Relaxed structures from a DFT study of Sn on Si's site next to interstitial N in Si (Fd-3m)

They can include metastable forms, forms that only their symmetry keeps from distorting, and reference structures, such as a clean host or a free molecule. Many lattices were held, and may come from another functional. Learned potentials proposed many of the starting structures, and made any amorphous part.

A supercell with the defect (1 N, 215 Si and 1 Sn atoms, charge -1), relaxed in r2SCAN:
217
Lattice="16.3327 0 0 0 0 16.3327 0 -16.3327 0" pbc="T T T"
Si 0.687 -15.648 0.687
Si 6.161 -15.644 0.678
Si 11.563 -15.65 0.682
Si 3.426 -12.907 0.701
Si 8.852 -12.93 0.668
Si 14.289 -12.924 0.681
Si 0.681 -10.18 0.697
Si 6.128 -10.207 0.681
Si 11.568 -10.213 0.669
Si 3.403 -7.486 0.68
Si 8.845 -7.49 0.681
Si 14.281 -7.521 0.675
Si 0.682 -4.778 0.691
Si 6.125 -4.764 0.68
Si 11.546 -4.79 0.701
Si 3.417 -2.043 0.691
Si 8.817 -2.042 0.697
Si 14.287 -2.048 0.687
Si 4.799 -14.28 2.031
Si 10.202 -14.288 2.039
Si 15.653 -14.284 2.035
Si 7.492 -11.571 2.038
Si 12.928 -11.563 2.039
Si 2.051 -11.542 2.034
Si 10.209 -8.853 2.038
Si 4.765 -8.846 2.041
Si 12.92 -6.163 2.031
Si 2.044 -6.131 2.048
Si 7.485 -6.126 2.041
Si 4.77 -3.405 2.049
Si 10.182 -3.412 2.032
Si 15.651 -3.411 2.039
Si 2.05 -0.679 2.038
Si 12.923 -0.681 2.036
Si 15.65 -8.835 2.053
Si 7.476 -0.677 2.055
Si 3.431 -15.645 3.372
Si 8.83 -15.646 3.396
Si 14.283 -15.644 3.386
Si 0.683 -12.901 3.374
Si 6.137 -12.927 3.412
Si 11.558 -12.92 3.393
Si 3.406 -10.202 3.408
Si 8.849 -10.21 3.404
Si 14.283 -10.191 3.396
Si 0.679 -7.485 3.411
Si 6.123 -7.486 3.403
Si 11.564 -7.502 3.415
Si 3.404 -4.766 3.404
Si 8.841 -4.767 3.408
Si 14.282 -4.795 3.371
Si 0.681 -2.042 3.391
Si 6.123 -2.041 3.412
Si 11.538 -2.045 3.373
Si 2.077 -14.252 4.693
Si 12.921 -14.28 4.74
Si 15.652 -11.541 4.735
Si 12.89 -3.44 4.69
Si 10.18 -0.68 4.735
Si 15.648 -0.674 4.733
Si 7.492 -14.285 4.778
Si 4.77 -11.564 4.766
Si 10.207 -11.568 4.771
Si 12.923 -8.855 4.783
Si 2.041 -8.85 4.767
Si 7.486 -8.847 4.762
Si 4.763 -6.125 4.767
Si 10.203 -6.13 4.766
Si 15.645 -6.127 4.76
Si 2.039 -3.401 4.753
Si 7.489 -3.402 4.766
Si 4.765 -0.673 4.76
Si 0.717 -15.597 6.018
Si 14.235 -2.081 6.009
Si 6.123 -15.652 6.131
Si 11.519 -15.631 6.067
Si 3.407 -12.928 6.121
Si 8.86 -12.935 6.143
Si 14.27 -12.881 6.07
Si 0.678 -10.211 6.129
Si 6.128 -10.205 6.129
Si 11.573 -10.226 6.15
Si 3.398 -7.49 6.122
Si 8.843 -7.491 6.128
Si 14.289 -7.485 6.133
Si 0.674 -4.76 6.106
Si 6.129 -4.761 6.122
Si 11.566 -4.769 6.121
Si 3.397 -2.036 6.106
Si 8.849 -2.041 6.129
Si 15.69 -14.218 7.34
Si 12.859 -0.717 7.331
Si 15.587 -3.401 7.392
Si 2.043 -0.616 7.398
Si 4.758 -14.291 7.493
Si 10.238 -14.276 7.502
Si 2.04 -11.58 7.491
Si 7.491 -11.567 7.489
Si 12.914 -11.606 7.51
Si 10.206 -8.851 7.489
Si 15.648 -8.853 7.493
Si 4.763 -8.844 7.488
Si 2.028 -6.128 7.466
Si 7.483 -6.125 7.488
Si 12.931 -6.115 7.496
Si 4.767 -3.389 7.465
Si 10.218 -3.401 7.49
Si 7.49 -0.677 7.491
Si 14.396 -15.761 8.482
Si 0.375 -1.738 8.581
Si 3.382 -15.653 8.849
Si 8.866 -15.648 8.842
Si 0.669 -12.952 8.842
Si 6.128 -12.93 8.85
Si 3.403 -10.211 8.847
Si 14.286 -10.231 8.846
Si 11.568 -7.489 8.85
Si 8.85 -4.765 8.847
Si 3.384 -4.745 8.788
Si 14.293 -4.737 8.85
Si 11.591 -2.028 8.836
Si 11.683 -13.059 8.918
Si 8.865 -10.226 8.859
Si 0.676 -7.484 8.851
Si 6.111 -7.474 8.855
Si 6.121 -2.038 8.85
N 15.546 -0.577 9.155
Si 13.236 -14.602 10.216
Si 2.016 -14.314 10.229
Si 7.514 -14.277 10.203
Si 4.762 -11.572 10.212
Si 10.258 -11.618 10.172
Si 15.652 -11.586 10.208
Si 12.916 -8.874 10.204
Si 2.041 -8.849 10.207
Si 7.488 -8.848 10.202
Si 4.733 -6.094 10.196
Si 10.213 -6.121 10.213
Si 15.615 -6.146 10.21
Si 7.488 -3.402 10.206
Si 12.958 -3.367 10.228
Sn 1.829 -3.193 10.18
Si 10.223 -0.68 10.203
Si 4.785 -0.644 10.21
Si 15.231 -0.236 10.849
Si 11.638 -15.711 11.564
Si 6.149 -15.625 11.563
Si 14.348 -13.008 11.562
Si 3.391 -12.939 11.568
Si 8.883 -12.93 11.556
Si 0.68 -10.217 11.565
Si 6.131 -10.211 11.568
Si 11.568 -10.245 11.556
Si 3.4 -7.483 11.565
Si 8.85 -7.492 11.567
Si 14.263 -7.511 11.564
Si 6.121 -4.763 11.565
Si 11.581 -4.749 11.567
Si 8.855 -2.042 11.563
Si 0.571 -4.842 11.665
Si 3.478 -1.935 11.663
Si 0.775 -15.609 11.767
Si 14.247 -2.114 11.762
Si 4.768 -14.287 12.932
Si 10.255 -14.311 12.885
Si 2.042 -11.568 12.937
Si 7.508 -11.574 12.915
Si 12.953 -11.616 12.883
Si 10.214 -8.869 12.914
Si 15.65 -8.854 12.922
Si 4.768 -8.845 12.925
Si 2.039 -6.143 12.946
Si 7.484 -6.13 12.924
Si 12.927 -6.127 12.932
Si 4.782 -3.401 12.944
Si 10.206 -3.403 12.936
Si 7.494 -0.678 12.921
Si 15.7 -14.248 13.031
Si 15.631 -3.466 13.047
Si 12.878 -0.73 13.039
Si 2.118 -0.661 13.058
Si 8.874 -15.652 14.264
Si 14.296 -15.66 14.312
Si 6.137 -12.924 14.279
Si 11.584 -12.943 14.27
Si 3.406 -10.205 14.287
Si 8.85 -10.211 14.287
Si 14.29 -10.236 14.263
Si 0.675 -7.5 14.3
Si 6.125 -7.487 14.291
Si 11.562 -7.499 14.278
Si 3.401 -4.763 14.292
Si 8.842 -4.769 14.287
Si 0.695 -2.055 14.331
Si 6.138 -2.037 14.298
Si 3.448 -15.617 14.372
Si 0.701 -12.883 14.367
Si 14.257 -4.803 14.364
Si 11.516 -2.066 14.369
Si 7.508 -14.29 15.625
Si 4.775 -11.563 15.644
Si 10.219 -11.578 15.634
Si 12.93 -8.87 15.624
Si 7.488 -8.849 15.65
Si 10.202 -6.136 15.644
Si 2.063 -14.262 15.698
Si 12.932 -14.292 15.655
Si 15.652 -11.534 15.683
Si 2.043 -8.848 15.653
Si 15.648 -6.154 15.68
Si 4.764 -6.124 15.651
Si 2.054 -3.414 15.677
Si 7.487 -3.404 15.652
Si 12.903 -3.424 15.698
Si 4.798 -0.676 15.683
Si 10.173 -0.679 15.685
Si 15.656 -0.682 15.67
